Relaxed crystal structures

Ti5Sn2C3 (R-3m), no spin, relaxed in r2SCAN:
{"group": "R-3m", "cell": {"a": 3.149, "c": 48.614}, "sites": [["Ti", "3a", 0, 0, 0], ["Ti", "6c", 0, 0, 0.1895], ["Ti", "6c", 0, 0, 0.2856], ["Sn", "6c", 0, 0, 0.0957], ["C", "3b", 0, 0, 0.5], ["C", "6c", 0, 0, 0.3596]]}
